Relaxed structures: P63/mmc Al5C3N(0001) on Fm-3m ThO2(111)

4 cells of Al5C3N(0001) on 3 of ThO2(111), with [2-1-10] along [1-21]; the film is strained by +3.0% and +3.0% in the plane and −1.1% along its normal. The learned potential PET-MAD placed the film on the substrate, for up to three pairs of terminations. DFT then relaxed up to 6 Å on each side of the interface, with the rest of the substrate held and the rest of the film rigid, and the same atoms of each slab alone.

The interface (40 Al, 24 C, 8 N, 36 O and 18 Th atoms), relaxed in r2SCAN+rVV10:
126
Lattice="0 6.8458 0 -5.9287 -3.4229 0 0 0 51.84" pbc="T T F"
O -3.957 0.001 6.66
O -0.005 0.001 6.66
O -1.981 3.424 6.66
Th -3.955 -2.283 7.395
Th -1.979 1.14 7.395
Th -0.003 4.563 7.395
O -1.977 -1.138 8.236
O -3.954 2.284 8.236
O -0.001 2.284 8.236
O -3.952 -2.282 9.746
O -1.976 1.141 9.746
O 0 4.563 9.746
Th -1.978 -1.141 10.564
Th -3.955 2.282 10.564
Th -0.002 2.282 10.564
O -3.952 0 11.381
O 0 0 11.381
O -1.976 3.423 11.381
O -1.976 -1.141 12.995
O -3.952 2.282 12.995
O 0 2.282 12.995
Th -3.952 0 13.801
Th 0 0 13.801
Th -1.976 3.423 13.801
O -3.952 -2.282 14.608
O -1.976 1.141 14.608
O 0 4.564 14.608
O -3.952 0 16.222
O 0 0 16.222
O -1.976 3.423 16.222
Th -3.952 -2.282 17.029
Th -1.976 1.141 17.029
Th 0 4.564 17.029
O -1.976 -1.141 17.835
O -3.952 2.282 17.835
O 0 2.282 17.835
O -3.954 -2.282 19.44
O -1.979 1.139 19.443
O -0.002 4.563 19.465
Th -3.957 2.28 20.257
Th -0.001 2.284 20.257
Th -1.977 5.702 20.257
O -5.927 -3.377 21.076
O -3.918 -0.025 21.079
O -2.022 3.398 21.079
O -4.062 2.208 22.633
O -0.016 2.391 22.629
O -1.869 5.66 22.622
Th -3.927 -0.003 23.447
Th -0.02 0.027 23.44
Th -1.996 3.396 23.447
O -3.948 4.565 23.934
O -1.984 1.138 24.013
O -0.031 4.552 24.462
Al -0.064 4.54 26.306
N -1.036 -0.579 26.64
N -4.012 1.075 26.636
N -1.096 2.844 26.632
N -4.036 -2.314 26.745
Al -3.011 -0.614 26.909
Al -0.089 1.142 26.907
Al -3.06 2.805 26.904
Al -4.034 -2.314 28.724
Al -4.093 1.088 28.661
Al -1.048 2.901 28.66
Al -1.01 6.196 28.662
C -3.018 -0.601 28.975
C -0.096 1.133 28.975
C -3.049 2.802 28.974
C -0.071 4.536 29.059
Al -3.026 -0.592 30.897
Al -0.098 1.122 30.896
Al -3.042 2.804 30.896
Al -0.076 4.535 30.943
C -4.032 -2.312 31.899
C -1.067 -0.6 31.899
C -4.032 1.111 31.899
C -1.067 2.823 31.899
Al -5.019 -0.6 32.882
Al -2.055 1.111 32.882
Al -5.019 2.823 32.882
Al -2.055 4.534 32.882
C -5.02 -0.599 34.798
C -2.056 1.112 34.798
C -5.02 2.824 34.798
C -2.056 4.535 34.798
Al -4.031 -2.31 35.072
Al -1.067 -0.599 35.072
Al -4.031 1.113 35.072
Al -1.067 2.824 35.072
N -4.031 -2.311 37.029
Al -5.019 -0.599 37.03
N -1.067 -0.599 37.029
N -4.031 1.112 37.029
Al -2.055 1.113 37.03
Al -5.019 2.824 37.03
N -1.067 2.823 37.029
Al -2.055 4.536 37.03
Al -4.031 -2.309 38.987
Al -1.067 -0.598 38.987
Al -4.031 1.114 38.987
Al -1.067 2.825 38.987
C -5.02 -0.598 39.26
C -2.055 1.114 39.26
C -5.02 2.825 39.26
C -2.055 4.537 39.26
Al -5.018 -0.602 41.175
Al -2.054 1.109 41.175
Al -5.018 2.821 41.175
Al -2.054 4.532 41.175
C -4.033 -2.313 42.15
C -1.069 -0.601 42.15
C -4.033 1.11 42.15
C -1.069 2.822 42.15
Al -3.043 -0.601 43.139
Al -0.078 1.11 43.139
Al -3.043 2.822 43.139
Al -0.078 4.533 43.139
C -3.046 -0.603 45.08
C -0.081 1.108 45.08
C -3.046 2.82 45.08
C -0.081 4.531 45.08
Al -4.033 -2.313 45.277
Al -1.069 -0.602 45.277
Al -4.033 1.11 45.277
Al -1.069 2.821 45.277

The strained slab of P63/mmc Al5C3N(0001) alone (40 Al, 24 C and 8 N atoms), relaxed in r2SCAN+rVV10:
72
Lattice="0 6.8458 0 -5.9287 -3.4229 0 0 0 32" pbc="T T F"
N -4.053 -2.318 6.718
N -1.089 -0.607 6.718
N -4.053 1.105 6.718
N -1.089 2.816 6.718
Al -3.065 -0.607 6.856
Al -0.101 1.105 6.856
Al -3.065 2.816 6.856
Al -0.101 4.528 6.856
Al -4.053 -2.318 8.71
Al -1.089 -0.607 8.71
Al -4.053 1.105 8.71
Al -1.089 2.816 8.71
C -3.065 -0.607 9.007
C -0.101 1.105 9.007
C -3.065 2.816 9.007
C -0.101 4.527 9.007
Al -3.065 -0.605 10.919
Al -0.101 1.106 10.919
Al -3.065 2.817 10.919
Al -0.101 4.529 10.919
C -4.054 -2.317 11.909
C -1.09 -0.605 11.909
C -4.054 1.106 11.909
C -1.09 2.818 11.909
Al -5.041 -0.605 12.892
Al -2.077 1.107 12.892
Al -5.041 2.818 12.892
Al -2.077 4.53 12.892
C -5.043 -0.604 14.808
C -2.078 1.108 14.808
C -5.043 2.819 14.808
C -2.078 4.531 14.808
Al -4.054 -2.315 15.082
Al -1.089 -0.604 15.082
Al -4.054 1.108 15.082
Al -1.089 2.819 15.082
N -4.053 -2.316 17.039
Al -5.041 -0.604 17.04
N -1.089 -0.604 17.039
N -4.053 1.107 17.039
Al -2.077 1.108 17.04
Al -5.041 2.819 17.04
N -1.089 2.819 17.039
Al -2.077 4.531 17.04
Al -4.053 -2.314 18.997
Al -1.089 -0.602 18.997
Al -4.053 1.109 18.997
Al -1.089 2.821 18.997
C -5.042 -0.602 19.27
C -2.078 1.109 19.27
C -5.042 2.821 19.27
C -2.078 4.532 19.27
Al -5.04 -0.607 21.184
Al -2.076 1.104 21.184
Al -5.04 2.816 21.184
Al -2.076 4.527 21.184
C -4.056 -2.317 22.16
C -1.091 -0.606 22.16
C -4.056 1.105 22.16
C -1.091 2.817 22.16
Al -3.065 -0.606 23.149
Al -0.1 1.105 23.149
Al -3.065 2.817 23.149
Al -0.1 4.528 23.149
C -3.068 -0.608 25.09
C -0.103 1.104 25.09
C -3.068 2.815 25.09
C -0.103 4.526 25.09
Al -4.056 -2.318 25.287
Al -1.091 -0.606 25.287
Al -4.056 1.105 25.287
Al -1.091 2.817 25.287

The interface (40 Al, 24 C, 8 N, 36 O and 18 Th atoms), relaxed in r2SCAN+rVV10:
126
Lattice="0 6.8458 0 -5.9287 -3.4229 0 0 0 51.84" pbc="T T F"
O -3.957 0.001 6.754
O -0.005 0.001 6.754
O -1.981 3.424 6.754
Th -3.955 -2.283 7.49
Th -1.979 1.14 7.49
Th -0.003 4.563 7.49
O -1.977 -1.138 8.331
O -3.954 2.284 8.331
O -0.001 2.284 8.331
O -3.952 -2.282 9.841
O -1.976 1.141 9.841
O 0 4.563 9.841
Th -1.978 -1.141 10.659
Th -3.955 2.282 10.659
Th -0.002 2.282 10.659
O -3.952 0 11.476
O 0 0 11.476
O -1.976 3.423 11.476
O -1.976 -1.141 13.089
O -3.952 2.282 13.089
O 0 2.282 13.089
Th -3.952 0 13.896
Th 0 0 13.896
Th -1.976 3.423 13.896
O -3.952 -2.282 14.703
O -1.976 1.141 14.703
O 0 4.564 14.703
O -3.952 0 16.316
O 0 0 16.316
O -1.976 3.423 16.316
Th -3.952 -2.282 17.123
Th -1.976 1.141 17.123
Th 0 4.564 17.123
O -1.976 -1.141 17.93
O -3.952 2.282 17.93
O 0 2.282 17.93
O -1.974 1.137 19.549
O -3.955 4.561 19.532
O -0.003 4.565 19.55
Th -1.987 -1.142 20.347
Th -3.951 2.27 20.35
Th -5.925 -1.133 20.353
O -3.958 -0.02 21.152
O -5.885 3.436 21.177
O -2.017 3.417 21.174
O -5.92 -1.051 22.737
O -1.978 -1.023 22.686
O -3.986 2.119 22.8
Th -5.906 3.429 23.531
Th -3.92 -0.067 23.558
Th -2.007 3.396 23.577
O -3.926 4.533 24
O -1.787 1.162 24.416
O -0.338 4.655 24.464
Al -1.293 1.225 26.302
Al -0.873 4.691 26.323
C -5.181 -2.229 26.721
C -2.059 -0.565 26.743
Al -4.025 2.988 26.662
C -2.047 3.048 26.653
Al -4.033 -0.581 26.809
C -4.869 1.211 26.827
Al -1.994 3 28.601
Al -5.175 -2.245 28.669
Al -1.997 -0.529 28.662
Al -4.999 1.228 28.729
C -4.056 -0.525 29.634
C -1.103 1.224 29.675
C -4.047 2.948 29.655
C -1.051 4.638 29.68
Al -3.02 1.235 30.634
Al -3.094 4.636 30.633
Al -0.09 2.928 30.651
Al -0.088 6.335 30.661
C -3.057 1.214 32.559
C -0.093 2.925 32.559
C -3.057 4.637 32.559
C -0.093 6.348 32.559
Al -4.045 -0.497 32.832
Al -1.081 1.214 32.832
Al -4.045 2.926 32.832
Al -1.081 4.637 32.832
N -4.047 -0.497 34.79
Al -3.059 1.214 34.79
N -1.082 1.215 34.79
N -4.047 2.926 34.79
Al -0.094 2.926 34.79
Al -3.059 4.637 34.79
N -1.082 4.638 34.79
Al -0.094 6.349 34.79
Al -4.046 -0.499 36.747
Al -1.082 1.213 36.747
Al -4.046 2.924 36.747
Al -1.082 4.636 36.747
C -3.058 1.212 37.02
C -0.094 2.924 37.02
C -3.058 4.635 37.02
C -0.094 6.347 37.02
Al -3.059 1.213 38.936
Al -0.095 2.925 38.936
Al -3.059 4.636 38.936
Al -0.095 6.348 38.936
C -4.046 -0.499 39.92
C -1.082 1.213 39.92
C -4.046 2.924 39.92
C -1.082 4.636 39.92
Al -5.033 -2.21 40.901
Al -2.069 -0.498 40.901
Al -5.033 1.213 40.901
Al -2.069 2.925 40.901
C -5.033 -2.214 42.812
C -2.069 -0.502 42.812
C -5.033 1.209 42.812
C -2.069 2.921 42.812
Al -4.045 -0.502 43.116
Al -1.08 1.21 43.116
Al -4.045 2.921 43.116
Al -1.08 4.633 43.116
Al -5.035 -2.215 44.973
Al -2.071 -0.503 44.973
Al -5.035 1.208 44.973
Al -2.071 2.92 44.973
N -4.047 -0.505 45.115
N -1.083 1.206 45.115
N -4.047 2.918 45.115
N -1.083 4.629 45.115

The strained slab of P63/mmc Al5C3N(0001) alone (40 Al, 24 C and 8 N atoms), relaxed in r2SCAN+rVV10:
72
Lattice="0 6.8458 0 -5.9287 -3.4229 0 0 0 32" pbc="T T F"
Al -4.051 -0.505 6.708
Al -1.086 1.207 6.708
Al -4.051 2.918 6.708
Al -1.086 4.63 6.708
C -5.039 -2.216 6.9
C -2.075 -0.505 6.9
C -5.039 1.207 6.9
C -2.075 2.918 6.9
Al -5.038 -2.216 8.838
Al -2.074 -0.505 8.838
Al -5.038 1.207 8.838
Al -2.074 2.918 8.838
C -4.05 -0.504 9.833
C -1.085 1.207 9.833
C -4.05 2.918 9.833
C -1.085 4.63 9.833
Al -3.062 1.207 10.816
Al -0.097 2.919 10.816
Al -3.062 4.63 10.816
Al -0.097 6.341 10.816
C -3.061 1.208 12.73
C -0.097 2.919 12.73
C -3.061 4.631 12.73
C -0.097 6.342 12.73
Al -4.049 -0.503 13.004
Al -1.085 1.208 13.004
Al -4.049 2.92 13.004
Al -1.085 4.631 13.004
N -4.051 -0.503 14.961
Al -3.062 1.208 14.961
N -1.086 1.209 14.961
N -4.051 2.92 14.961
Al -0.098 2.92 14.961
Al -3.062 4.631 14.961
N -1.086 4.632 14.961
Al -0.098 6.343 14.961
Al -4.05 -0.505 16.918
Al -1.086 1.207 16.918
Al -4.05 2.918 16.918
Al -1.086 4.63 16.918
C -3.062 1.206 17.192
C -0.098 2.918 17.192
C -3.062 4.629 17.192
C -0.098 6.341 17.192
Al -3.063 1.207 19.108
Al -0.099 2.918 19.108
Al -3.063 4.63 19.108
Al -0.099 6.341 19.108
C -4.05 -0.505 20.091
C -1.086 1.207 20.091
C -4.05 2.918 20.091
C -1.086 4.63 20.091
Al -5.037 -2.216 21.072
Al -2.073 -0.504 21.072
Al -5.037 1.207 21.072
Al -2.073 2.919 21.072
C -5.037 -2.22 22.983
C -2.073 -0.508 22.983
C -5.037 1.203 22.983
C -2.073 2.915 22.983
Al -4.048 -0.508 23.287
Al -1.084 1.204 23.287
Al -4.048 2.915 23.287
Al -1.084 4.626 23.287
Al -5.039 -2.221 25.145
Al -2.075 -0.509 25.145
Al -5.039 1.202 25.145
Al -2.075 2.914 25.145
N -4.051 -0.511 25.287
N -1.086 1.2 25.287
N -4.051 2.912 25.287
N -1.086 4.623 25.287
